Relaxed structures from a DFT study of the 180° domain wall on (21-30) in wurtzite Al0.667Ga0.333N

They can include metastable forms and reference structures, such as a clean host or a free molecule. Learned potentials proposed many of the starting structures, and made any amorphous part.

The alloy with the wall at one place (Al72Ga36N108), relaxed in r2SCAN+rVV10:
216
Lattice="10.0975 0 -0.0029 0 8.2715 -0.0004 -0.008 2.9511 27.7168" pbc="T T T"
N 2.642 0.198 0.364
Ga 4.621 0.243 0.408
Al 9.676 0.25 0.363
N 7.758 0.256 0.35
N 0.118 1.994 0.682
Ga 2.099 1.982 0.734
Al 7.162 1.979 0.719
N 5.253 1.996 0.775
N 7.753 5.518 1.394
N 2.71 5.607 1.434
Al 9.67 5.574 1.384
Al 4.612 5.562 1.452
N 0.182 7.321 1.683
Al 2.075 7.329 1.732
Ga 7.134 7.313 1.713
N 5.199 7.299 1.782
N 2.743 2.58 2.447
Al 4.634 2.605 2.432
N 7.686 2.6 2.416
Ga 9.633 2.606 2.404
N 0.162 4.405 2.712
Al 7.117 4.372 2.729
Ga 2.094 4.379 2.764
N 5.22 4.37 2.767
N 2.696 7.921 3.434
Ga 9.663 7.925 3.433
Al 4.604 7.924 3.462
N 7.714 7.936 3.47
N 0.218 1.442 3.803
Al 2.108 1.409 3.787
N 5.216 1.417 3.79
Al 7.115 1.421 3.773
N 7.693 4.996 4.415
N 2.734 5.01 4.482
Al 4.624 4.972 4.466
Ga 9.642 4.977 4.453
N 5.215 6.739 4.812
Al 7.118 6.744 4.8
N 0.218 6.753 4.836
Al 2.111 6.754 4.811
N 7.778 1.999 5.438
N 2.71 1.962 5.486
Al 4.602 2.004 5.48
Al 9.671 1.993 5.479
N 0.155 3.743 5.811
Ga 2.103 3.781 5.838
N 5.157 3.777 5.829
Ga 7.115 3.783 5.818
N 2.706 7.332 6.515
Al 4.604 7.319 6.506
N 7.77 7.272 6.492
Al 9.673 7.333 6.503
N 0.168 0.827 6.849
Al 2.08 0.818 6.849
N 5.196 0.809 6.808
Ga 7.146 0.816 6.841
Al 4.613 4.385 7.535
Ga 9.656 4.38 7.531
N 2.716 4.388 7.583
N 7.707 4.391 7.565
N 0.222 6.174 7.836
Al 2.114 6.155 7.875
N 5.211 6.156 7.874
Al 7.116 6.152 7.861
Al 9.676 1.421 8.549
N 2.643 1.425 8.55
Ga 4.599 1.42 8.551
N 7.77 1.433 8.577
N 0.184 3.171 8.916
Al 2.077 3.195 8.894
N 5.258 3.217 8.865
Al 7.148 3.186 8.896
N 7.716 6.771 9.534
N 2.699 6.749 9.577
Al 4.607 6.748 9.578
Ga 9.669 6.744 9.567
N 0.195 8.548 9.92
Al 2.089 8.51 9.909
N 5.239 8.493 9.945
Al 7.137 8.523 9.905
N 7.758 3.746 10.589
N 2.667 3.807 10.569
Ga 4.608 3.784 10.605
Al 9.663 3.779 10.585
Al 2.093 5.564 10.932
Ga 7.126 5.551 10.924
N 0.191 5.525 10.953
N 5.181 5.602 10.964
N 2.723 9.062 11.599
Al 4.612 9.088 11.631
N 7.768 9.125 11.582
Al 9.663 9.091 11.611
N 0.149 2.574 11.91
Ga 2.086 2.588 11.963
N 5.235 2.564 11.995
Al 7.13 2.59 11.95
N 2.692 6.145 12.642
N 7.812 6.146 12.639
Al 9.692 6.162 12.63
Al 4.581 6.159 12.673
N 0.176 7.912 12.937
Al 2.103 7.903 12.937
Ga 7.152 7.914 12.94
N 5.157 7.91 12.974
N 7.705 3.185 13.62
Ga 9.681 3.223 13.618
N 2.712 3.216 13.673
Al 4.627 3.214 13.659
N 0.209 4.988 13.942
Al 2.115 4.948 13.978
N 5.161 4.967 14.002
Ga 7.149 4.958 13.993
Al 0.269 8.513 14.727
N 2.178 8.54 14.71
Al 5.298 8.524 14.75
N 7.199 8.474 14.789
Al 2.798 1.981 15.092
N 4.718 1.988 15.101
Ga 7.804 1.972 15.126
N 9.778 1.958 15.07
N 2.228 5.516 15.772
Ga 0.243 5.57 15.789
Al 5.298 5.561 15.79
N 7.217 5.577 15.837
Ga 2.793 7.325 16.081
N 4.722 7.317 16.054
Al 7.845 7.319 16.099
N 9.74 7.374 16.088
Ga 0.285 2.594 16.776
N 2.235 2.601 16.779
Al 5.3 2.607 16.776
N 7.192 2.618 16.836
Al 2.819 4.365 17.115
N 4.71 4.37 17.119
Al 7.803 4.371 17.139
N 9.69 4.363 17.123
Al 0.266 7.932 17.796
N 2.165 7.941 17.828
Ga 5.32 7.927 17.798
N 7.263 7.949 17.783
Al 2.797 9.693 18.146
N 9.717 9.661 18.141
N 4.692 9.733 18.151
Al 7.824 9.702 18.166
Al 5.3 4.949 18.824
N 7.2 4.927 18.841
Ga 0.281 4.958 18.842
N 2.235 4.955 18.819
N 4.671 6.695 19.148
Al 2.773 6.74 19.157
Ga 7.852 6.731 19.173
N 9.799 6.777 19.165
N 2.22 10.291 19.836
Al 5.308 10.291 19.844
Ga 0.267 10.274 19.862
N 7.218 10.272 19.868
Al 2.805 3.778 20.184
N 4.711 3.783 20.191
Al 7.809 3.773 20.205
N 9.704 3.788 20.227
N 2.164 7.354 20.84
Al 0.262 7.328 20.88
Ga 5.317 7.325 20.865
N 7.262 7.341 20.92
Al 2.774 9.107 21.199
N 4.667 9.122 21.173
Al 7.846 9.105 21.223
N 9.74 9.069 21.252
N 2.149 4.331 21.866
Al 0.252 4.366 21.9
Al 5.32 4.364 21.883
N 7.222 4.366 21.908
Ga 2.793 6.133 22.219
Al 7.833 6.132 22.248
N 9.734 6.124 22.191
N 4.743 6.112 22.263
Al 0.25 9.699 22.926
N 2.152 9.716 22.876
Ga 5.324 9.698 22.903
N 7.28 9.698 22.926
Al 2.761 3.194 23.244
N 4.659 3.218 23.218
Al 7.856 3.196 23.256
N 9.757 3.198 23.259
Ga 0.246 6.734 23.939
Al 5.336 6.725 23.938
N 2.183 6.705 23.959
N 7.243 6.728 23.953
Ga 2.787 8.513 24.266
N 4.734 8.468 24.271
Al 7.846 8.502 24.279
N 9.739 8.547 24.288
N 2.163 3.787 24.948
Ga 5.32 3.789 24.95
Al 0.261 3.776 24.968
N 7.269 3.779 24.959
Al 2.779 5.538 25.301
Al 7.846 5.544 25.315
N 9.729 5.517 25.326
N 4.669 5.582 25.281
Al 0.245 9.113 25.996
N 2.127 9.145 25.979
Ga 5.343 9.105 26.003
N 7.286 9.099 25.991
Al 2.749 10.874 26.284
N 4.661 10.865 26.287
Al 7.852 10.861 26.289
N 9.767 10.867 26.296
N 2.146 6.155 26.946
N 7.286 6.145 26.997
Al 0.233 6.175 26.98
Ga 5.297 6.174 26.996
Ga 2.748 7.921 27.322
Al 7.845 7.889 27.32
N 9.76 7.915 27.317
N 4.73 7.938 27.391

The alloy with the wall at one place (Al72Ga36N108), relaxed in r2SCAN+rVV10:
216
Lattice="10.0975 0 0.0031 0 8.2715 -0.0003 0.0084 2.9513 27.7171" pbc="T T T"
N 2.706 0.265 0.344
N 7.774 0.213 0.409
Al 9.677 0.244 0.378
Al 4.613 0.258 0.357
N 0.201 1.95 0.722
Al 2.114 1.983 0.734
N 5.156 2.002 0.71
Ga 7.144 1.977 0.735
N 2.721 5.535 1.407
Al 4.64 5.565 1.398
Ga 9.676 5.576 1.444
N 7.689 5.567 1.455
Ga 2.087 7.325 1.709
N 5.241 7.326 1.662
Al 7.129 7.327 1.724
N 0.152 7.375 1.741
N 2.708 2.598 2.417
Al 4.603 2.609 2.392
Ga 9.665 2.598 2.416
N 7.721 2.629 2.452
Al 2.13 4.37 2.748
N 5.208 4.371 2.739
N 0.247 4.37 2.763
Al 7.103 4.375 2.759
Ga 4.608 7.933 3.41
Al 9.661 7.935 3.444
N 7.757 7.961 3.404
N 2.669 7.936 3.463
N 0.211 1.391 3.786
Al 2.103 1.43 3.781
Al 7.13 1.43 3.785
N 5.234 1.469 3.765
Al 4.605 4.948 4.444
N 7.72 4.918 4.456
N 2.701 4.969 4.46
Ga 9.668 4.966 4.481
Al 2.082 6.735 4.788
N 5.209 6.694 4.766
Ga 7.148 6.744 4.798
N 0.176 6.784 4.806
N 2.71 2.014 5.474
Al 4.618 2.023 5.462
N 7.706 2.013 5.486
Ga 9.661 2.008 5.502
Al 2.118 3.78 5.817
N 5.217 3.787 5.806
Al 7.122 3.778 5.829
N 0.223 3.792 5.872
Ga 4.609 7.327 6.492
N 7.766 7.344 6.546
Al 9.665 7.335 6.513
N 2.663 7.358 6.471
Al 2.082 0.843 6.825
N 5.261 0.853 6.789
N 0.186 0.803 6.895
Al 7.151 0.834 6.852
N 2.731 4.33 7.517
Al 4.628 4.372 7.506
N 7.752 4.374 7.514
Al 9.655 4.366 7.537
N 0.14 6.127 7.836
Ga 2.088 6.133 7.858
N 5.239 6.117 7.876
Al 7.143 6.139 7.865
N 2.67 1.449 8.508
Ga 4.622 1.428 8.528
N 7.752 1.429 8.55
Al 9.657 1.433 8.562
N 5.271 3.223 8.845
N 0.166 3.2 8.891
Al 2.072 3.197 8.875
Al 7.164 3.201 8.882
N 2.733 6.707 9.598
Al 4.637 6.731 9.556
N 7.695 6.733 9.57
Ga 9.639 6.736 9.579
N 0.126 8.548 9.934
Ga 2.072 8.508 9.895
N 5.256 8.474 9.886
Al 7.151 8.512 9.904
N 2.648 3.78 10.583
Ga 4.604 3.795 10.574
N 7.771 3.794 10.579
Al 9.667 3.778 10.603
Al 2.075 5.542 10.931
Al 7.154 5.548 10.939
N 5.271 5.577 10.9
N 0.187 5.528 10.964
N 2.692 9.147 11.616
Ga 4.624 9.107 11.614
N 7.75 9.105 11.611
Al 9.639 9.117 11.644
N 0.152 2.592 11.933
Al 2.072 2.601 11.922
N 5.272 2.604 11.908
Al 7.179 2.599 11.908
N 2.679 6.137 12.589
Ga 4.659 6.181 12.613
N 7.745 6.166 12.612
Al 9.663 6.176 12.62
Ga 2.096 7.906 12.95
N 0.104 7.921 12.971
N 5.257 7.939 12.995
Al 7.169 7.909 12.95
N 2.18 3.142 13.723
Al 0.261 3.204 13.718
Ga 5.324 3.195 13.746
N 7.302 3.218 13.682
N 9.764 4.936 14.035
Ga 2.775 4.914 14.086
Al 7.848 4.949 14.06
N 4.748 4.965 14.114
N 7.253 8.486 14.745
Al 0.258 8.522 14.752
N 2.17 8.544 14.774
Al 5.345 8.517 14.775
N 9.8 2.007 15.045
Al 2.81 1.998 15.069
N 4.705 1.974 15.111
Ga 7.865 2.007 15.068
N 7.255 5.553 15.749
N 2.2 5.532 15.809
Ga 0.263 5.561 15.756
Al 5.357 5.556 15.773
Ga 2.836 7.332 16.098
N 4.783 7.321 16.104
Al 7.84 7.327 16.084
N 9.725 7.36 16.07
Ga 0.302 2.608 16.79
N 2.26 2.601 16.786
Al 5.318 2.603 16.796
N 7.218 2.617 16.809
Al 2.83 4.362 17.139
N 4.727 4.377 17.12
Al 7.835 4.371 17.114
N 9.726 4.385 17.168
Ga 0.28 7.927 17.805
Al 5.343 7.927 17.807
N 7.237 7.949 17.766
N 2.224 7.962 17.823
N 4.724 9.685 18.149
Al 7.834 9.698 18.141
Al 2.826 9.706 18.16
N 9.731 9.713 18.192
Al 0.296 4.946 18.831
N 2.194 4.921 18.824
N 7.207 4.945 18.791
Al 5.321 4.955 18.821
Ga 2.832 6.729 19.181
N 4.789 6.736 19.166
Ga 7.84 6.739 19.166
N 9.789 6.688 19.168
N 7.214 10.238 19.839
Al 5.319 10.274 19.846
Al 0.293 10.284 19.857
N 2.2 10.272 19.859
N 4.695 3.762 20.147
Al 2.793 3.771 20.2
Ga 7.872 3.767 20.179
N 9.833 3.78 20.205
Ga 0.289 7.33 20.885
N 2.234 7.347 20.919
Al 5.332 7.34 20.875
N 7.233 7.339 20.921
Al 2.828 9.108 21.217
N 4.728 9.105 21.211
Al 7.833 9.105 21.21
N 9.73 9.13 21.193
Al 0.29 4.375 21.907
N 2.2 4.375 21.902
Ga 5.328 4.371 21.886
N 7.278 4.389 21.916
Al 2.798 6.143 22.246
Al 7.869 6.145 22.233
N 4.685 6.172 22.203
N 9.765 6.121 22.273
Ga 0.298 9.701 22.921
N 2.252 9.696 22.915
Al 5.316 9.697 22.916
N 7.225 9.729 22.886
Al 7.857 3.199 23.25
Al 2.809 3.195 23.255
N 4.703 3.175 23.285
N 9.755 3.229 23.275
Al 0.284 6.727 23.946
Ga 5.338 6.742 23.939
N 7.284 6.699 23.926
N 2.183 6.759 23.921
Al 2.806 8.509 24.28
N 4.703 8.545 24.286
Ga 7.867 8.511 24.264
N 9.817 8.486 24.325
N 2.175 3.741 24.949
N 7.225 3.808 24.922
Al 0.285 3.774 24.969
Al 5.331 3.767 24.966
Ga 2.813 5.542 25.31
N 4.748 5.516 25.326
Al 7.862 5.542 25.292
N 9.758 5.528 25.275
Al 0.32 9.115 26.003
N 2.213 9.092 25.995
Al 5.299 9.112 25.993
N 7.175 9.104 25.974
Al 2.8 10.856 26.288
N 4.724 10.866 26.292
Ga 7.837 10.865 26.278
N 9.835 10.862 26.313
N 7.223 6.138 26.942
Ga 0.27 6.173 26.984
N 2.251 6.171 27.039
Al 5.311 6.169 26.989
Al 2.821 7.907 27.331
N 4.736 7.911 27.322
Ga 7.808 7.906 27.328
N 9.783 7.953 27.318

The alloy with the wall at one place (Al72Ga36N108), relaxed in r2SCAN+rVV10:
216
Lattice="10.0975 0 0 0 8.2715 0 0.017 2.9502 27.7172" pbc="T T T"
N 2.707 0.264 0.343
N 7.775 0.213 0.408
Al 9.678 0.243 0.374
Al 4.614 0.257 0.357
N 0.202 1.95 0.721
Al 2.115 1.983 0.734
N 5.158 2.001 0.709
Ga 7.145 1.976 0.734
N 2.723 5.534 1.407
Al 4.641 5.564 1.398
Ga 9.678 5.575 1.44
N 7.69 5.566 1.455
Ga 2.088 7.324 1.709
N 5.242 7.325 1.661
Al 7.131 7.326 1.723
N 0.154 7.374 1.739
N 2.71 2.598 2.417
Al 4.605 2.609 2.392
Ga 9.667 2.598 2.412
N 7.722 2.628 2.451
Al 2.132 4.369 2.748
N 5.209 4.37 2.74
N 0.249 4.369 2.762
Al 7.105 4.374 2.759
Ga 4.61 7.933 3.41
Al 9.663 7.935 3.439
N 7.759 7.96 3.402
N 2.671 7.936 3.463
N 0.213 1.391 3.784
Al 2.105 1.43 3.781
Al 7.131 1.429 3.784
N 5.236 1.468 3.765
Al 4.606 4.947 4.445
N 7.722 4.917 4.456
N 2.703 4.968 4.461
Ga 9.67 4.965 4.478
Al 2.084 6.735 4.788
N 5.211 6.693 4.766
Ga 7.15 6.742 4.796
N 0.178 6.783 4.803
N 2.712 2.014 5.474
Al 4.62 2.023 5.463
N 7.708 2.012 5.485
Ga 9.663 2.007 5.497
Al 2.12 3.779 5.819
N 5.218 3.787 5.809
Al 7.124 3.777 5.83
N 0.224 3.791 5.873
Ga 4.611 7.325 6.493
N 7.767 7.343 6.543
Al 9.668 7.333 6.507
N 2.665 7.357 6.471
Al 2.085 0.842 6.826
N 5.263 0.852 6.788
N 0.188 0.801 6.891
Al 7.154 0.832 6.851
N 2.733 4.329 7.52
Al 4.631 4.372 7.51
N 7.753 4.373 7.516
Al 9.658 4.365 7.535
N 0.142 6.127 7.832
Ga 2.088 6.133 7.857
N 5.24 6.119 7.879
Al 7.143 6.139 7.861
N 2.673 1.446 8.508
Ga 4.623 1.429 8.524
N 7.755 1.425 8.546
Al 9.659 1.431 8.552
N 0.168 3.195 8.891
Al 2.074 3.193 8.878
N 5.272 3.22 8.85
Al 7.165 3.194 8.88
N 2.739 6.713 9.599
Al 4.636 6.73 9.564
N 7.7 6.737 9.565
Ga 9.638 6.734 9.575
N 0.135 8.544 9.925
Ga 2.077 8.508 9.905
N 5.267 8.471 9.882
Al 7.158 8.512 9.91
N 2.654 3.78 10.588
Ga 4.604 3.801 10.584
N 7.774 3.786 10.578
Al 9.664 3.783 10.6
N 0.17 5.521 10.925
Al 2.085 5.537 10.901
Al 7.167 5.536 10.899
N 5.255 5.574 10.884
Ga 4.655 9.132 11.579
N 7.752 9.118 11.591
Al 9.668 9.138 11.608
N 2.683 9.162 11.6
N 0.16 2.602 11.937
Al 2.077 2.598 11.932
N 5.284 2.614 11.918
Al 7.186 2.595 11.916
N 2.16 6.133 12.681
N 7.326 6.144 12.679
Al 0.247 6.161 12.7
Ga 5.337 6.168 12.719
Al 7.854 7.891 13.029
N 9.776 7.907 13.036
Ga 2.764 7.894 13.058
N 4.738 7.927 13.089
Al 0.266 3.202 13.726
N 2.189 3.154 13.729
N 7.311 3.222 13.69
Ga 5.33 3.191 13.76
Ga 2.804 4.945 14.044
N 9.761 4.949 14.011
Al 7.875 4.965 14.031
N 4.737 4.978 14.098
Al 0.271 8.513 14.711
Al 5.348 8.511 14.746
N 7.231 8.474 14.704
N 2.154 8.546 14.759
N 9.802 2 15.041
Al 2.806 2.01 15.077
N 4.706 1.973 15.117
Ga 7.863 2.005 15.069
N 7.258 5.548 15.741
N 2.212 5.53 15.801
Ga 0.27 5.562 15.76
Al 5.356 5.556 15.781
Ga 2.835 7.333 16.107
N 4.788 7.325 16.106
Al 7.834 7.323 16.081
N 9.727 7.367 16.058
Ga 0.301 2.602 16.789
N 2.259 2.601 16.791
Al 5.318 2.599 16.799
N 7.219 2.612 16.808
Al 2.829 4.364 17.134
N 4.729 4.374 17.119
Al 7.836 4.37 17.107
N 9.728 4.383 17.16
Ga 0.277 7.927 17.797
Al 5.344 7.928 17.806
N 2.222 7.965 17.825
N 7.238 7.95 17.761
Al 7.836 9.697 18.142
Al 2.827 9.707 18.164
N 4.724 9.685 18.152
N 9.731 9.713 18.19
Al 0.297 4.946 18.829
N 2.195 4.921 18.822
N 7.209 4.943 18.787
Al 5.322 4.955 18.821
Ga 2.832 6.729 19.181
N 4.791 6.736 19.166
Ga 7.841 6.738 19.162
N 9.789 6.687 19.161
N 7.215 10.238 19.839
Al 5.32 10.274 19.848
Al 0.294 10.283 19.858
N 2.2 10.273 19.861
N 4.696 3.762 20.146
Al 2.794 3.772 20.2
Ga 7.873 3.767 20.177
N 9.834 3.78 20.2
Ga 0.289 7.33 20.882
N 2.235 7.347 20.918
Al 5.333 7.339 20.875
N 7.234 7.338 20.917
Al 2.829 9.108 21.218
N 4.729 9.104 21.212
Al 7.834 9.104 21.21
N 9.731 9.129 21.189
Al 0.291 4.375 21.906
N 2.201 4.375 21.901
Ga 5.329 4.371 21.886
N 7.279 4.389 21.914
Al 2.799 6.142 22.246
Al 7.87 6.145 22.231
N 4.686 6.172 22.203
N 9.766 6.121 22.268
Ga 0.299 9.7 22.921
N 2.253 9.696 22.916
Al 5.317 9.696 22.917
N 7.226 9.728 22.886
Al 7.858 3.199 23.248
Al 2.81 3.195 23.255
N 4.704 3.174 23.284
N 9.756 3.229 23.27
Al 0.285 6.726 23.945
Ga 5.339 6.741 23.939
N 7.285 6.699 23.925
N 2.184 6.759 23.921
Al 2.807 8.508 24.28
N 4.704 8.544 24.286
Ga 7.868 8.511 24.263
N 9.818 8.486 24.321
N 2.176 3.741 24.948
N 7.226 3.808 24.921
Al 0.287 3.774 24.968
Al 5.332 3.767 24.966
Ga 2.814 5.542 25.31
N 4.75 5.516 25.325
Al 7.863 5.541 25.291
N 9.759 5.528 25.27
Al 0.321 9.115 26.002
N 2.214 9.092 25.995
Al 5.3 9.111 25.993
N 7.176 9.103 25.973
Al 2.801 10.856 26.287
N 4.725 10.866 26.291
Ga 7.838 10.865 26.277
N 9.837 10.862 26.308
N 7.224 6.137 26.941
Ga 0.272 6.173 26.984
N 2.252 6.171 27.038
Al 5.313 6.168 26.989
Al 2.823 7.907 27.331
N 4.738 7.91 27.322
Ga 7.809 7.905 27.328
N 9.785 7.952 27.314

The alloy with the wall at one place (Al72Ga36N108), relaxed in r2SCAN+rVV10:
216
Lattice="10.0975 0 0 0 8.2715 0 0.017 2.9502 27.7172" pbc="T T T"
N 2.709 0.264 0.345
N 7.778 0.213 0.412
Al 9.681 0.243 0.377
Al 4.616 0.257 0.359
N 0.205 1.949 0.723
Al 2.118 1.983 0.735
N 5.16 2.001 0.711
Ga 7.147 1.976 0.736
N 2.725 5.534 1.409
Al 4.644 5.564 1.4
Ga 9.681 5.575 1.442
N 7.693 5.566 1.457
Ga 2.091 7.324 1.711
N 5.245 7.325 1.664
Al 7.133 7.326 1.726
N 0.157 7.374 1.742
N 2.712 2.598 2.418
Al 4.607 2.609 2.394
Ga 9.669 2.597 2.414
N 7.725 2.628 2.453
Al 2.134 4.369 2.75
N 5.212 4.37 2.742
N 0.252 4.369 2.764
Al 7.108 4.374 2.761
Ga 4.613 7.932 3.413
Al 9.665 7.934 3.443
N 7.762 7.96 3.406
N 2.674 7.936 3.464
N 0.216 1.391 3.786
Al 2.108 1.43 3.782
Al 7.134 1.429 3.786
N 5.239 1.468 3.766
Al 4.61 4.947 4.446
N 7.725 4.918 4.458
N 2.706 4.968 4.462
Ga 9.673 4.965 4.479
Al 2.087 6.734 4.79
N 5.214 6.693 4.769
Ga 7.153 6.743 4.8
N 0.181 6.783 4.807
N 2.715 2.014 5.474
Al 4.623 2.023 5.464
N 7.711 2.013 5.487
Ga 9.666 2.008 5.499
Al 2.124 3.779 5.82
N 5.222 3.787 5.81
Al 7.127 3.777 5.832
N 0.228 3.792 5.875
Ga 4.615 7.325 6.495
N 7.771 7.344 6.548
Al 9.671 7.334 6.512
N 2.668 7.357 6.472
Al 2.087 0.842 6.825
N 5.267 0.852 6.789
N 0.191 0.802 6.894
Al 7.157 0.833 6.853
N 2.737 4.329 7.52
Al 4.634 4.372 7.51
N 7.757 4.374 7.517
Al 9.66 4.366 7.536
N 0.145 6.127 7.839
Ga 2.093 6.132 7.86
N 5.245 6.117 7.881
Al 7.148 6.139 7.869
N 2.676 1.449 8.505
Ga 4.627 1.426 8.527
N 7.758 1.429 8.549
Al 9.662 1.433 8.556
N 0.173 3.198 8.892
Al 2.08 3.195 8.88
N 5.277 3.22 8.85
Al 7.171 3.199 8.886
N 2.739 6.709 9.6
Al 4.644 6.729 9.565
N 7.701 6.736 9.575
Ga 9.646 6.735 9.582
Ga 2.079 8.511 9.893
N 5.262 8.476 9.886
Al 7.157 8.517 9.905
N 0.133 8.551 9.93
N 2.651 3.773 10.589
Ga 4.614 3.792 10.578
N 7.774 3.79 10.582
Al 9.676 3.781 10.595
Al 2.083 5.54 10.924
Al 7.157 5.547 10.936
N 5.269 5.578 10.912
N 0.188 5.533 10.972
Ga 4.633 9.099 11.613
N 7.753 9.11 11.612
Al 9.648 9.111 11.635
N 2.696 9.15 11.611
N 5.298 2.606 11.945
Al 7.178 2.61 11.944
N 0.171 2.598 11.956
Al 2.066 2.605 11.96
N 2.703 6.124 12.602
N 7.754 6.151 12.635
Ga 4.636 6.15 12.655
Al 9.646 6.159 12.65
Ga 2.098 7.909 12.938
Al 7.169 7.912 12.942
N 0.103 7.916 12.964
N 5.253 7.927 12.991
N 2.68 3.143 13.641
N 7.763 3.243 13.606
Al 9.67 3.225 13.629
Ga 4.667 3.202 13.654
Ga 2.108 4.925 13.98
N 0.129 4.961 13.963
N 5.265 4.967 14.032
Al 7.178 4.967 13.988
Al 0.258 8.533 14.741
N 7.25 8.479 14.739
N 2.165 8.535 14.766
Al 5.345 8.512 14.77
N 4.721 1.948 15.144
Al 2.808 1.968 15.106
Ga 7.825 1.99 15.098
N 9.808 2.005 15.05
N 2.217 5.528 15.814
Ga 0.231 5.576 15.802
Al 5.35 5.558 15.81
N 7.273 5.563 15.787
Ga 2.836 7.318 16.087
N 4.781 7.318 16.104
Al 7.844 7.325 16.085
N 9.724 7.376 16.067
Ga 0.3 2.608 16.779
N 2.253 2.6 16.79
Al 5.32 2.599 16.796
N 7.216 2.622 16.818
Al 2.83 4.36 17.127
N 4.724 4.369 17.123
Al 7.839 4.376 17.118
N 9.724 4.379 17.175
Ga 0.284 7.934 17.807
Al 5.343 7.929 17.807
N 2.227 7.961 17.818
N 7.238 7.955 17.766
Al 7.838 9.698 18.149
Al 2.828 9.704 18.164
N 4.725 9.685 18.155
N 9.733 9.718 18.191
Al 0.301 4.945 18.838
N 2.198 4.918 18.821
N 7.208 4.943 18.798
Al 5.322 4.953 18.826
Ga 2.833 6.727 19.177
N 4.792 6.735 19.165
Ga 7.841 6.74 19.165
N 9.791 6.688 19.162
N 7.216 10.239 19.844
Al 5.321 10.273 19.849
Al 0.295 10.285 19.859
N 2.201 10.271 19.861
N 4.697 3.761 20.15
Al 2.795 3.77 20.2
Ga 7.875 3.768 20.184
N 9.836 3.78 20.206
Ga 0.291 7.33 20.885
N 2.237 7.346 20.917
Al 5.335 7.339 20.875
N 7.236 7.338 20.921
Al 2.83 9.106 21.218
N 4.73 9.104 21.214
Al 7.835 9.104 21.213
N 9.732 9.13 21.191
Al 0.293 4.375 21.91
N 2.203 4.374 21.903
Ga 5.33 4.37 21.889
N 7.28 4.389 21.92
Al 2.8 6.142 22.246
Al 7.872 6.145 22.234
N 4.688 6.171 22.204
N 9.767 6.121 22.27
Ga 0.3 9.7 22.923
N 2.255 9.695 22.917
Al 5.319 9.696 22.919
N 7.228 9.728 22.889
Al 2.812 3.194 23.256
N 4.706 3.174 23.287
Al 7.859 3.198 23.252
N 9.758 3.229 23.274
Al 0.287 6.726 23.947
Ga 5.34 6.741 23.94
N 7.287 6.699 23.928
N 2.186 6.758 23.921
Al 2.809 8.508 24.281
N 4.706 8.544 24.288
Ga 7.87 8.511 24.266
N 9.82 8.486 24.323
N 7.228 3.808 24.925
N 2.178 3.74 24.95
Al 0.289 3.774 24.971
Al 5.334 3.766 24.968
Ga 2.816 5.542 25.311
N 4.752 5.516 25.327
Al 7.865 5.541 25.294
N 9.761 5.528 25.273
Al 0.323 9.114 26.004
N 2.216 9.091 25.997
Al 5.302 9.111 25.994
N 7.178 9.103 25.976
Al 2.803 10.855 26.289
N 4.727 10.865 26.293
Ga 7.841 10.865 26.28
N 9.839 10.862 26.311
N 7.227 6.137 26.944
Ga 0.274 6.172 26.985
N 2.255 6.17 27.04
Al 5.315 6.168 26.991
Al 2.825 7.906 27.333
N 4.74 7.91 27.324
Ga 7.811 7.905 27.33
N 9.787 7.952 27.317
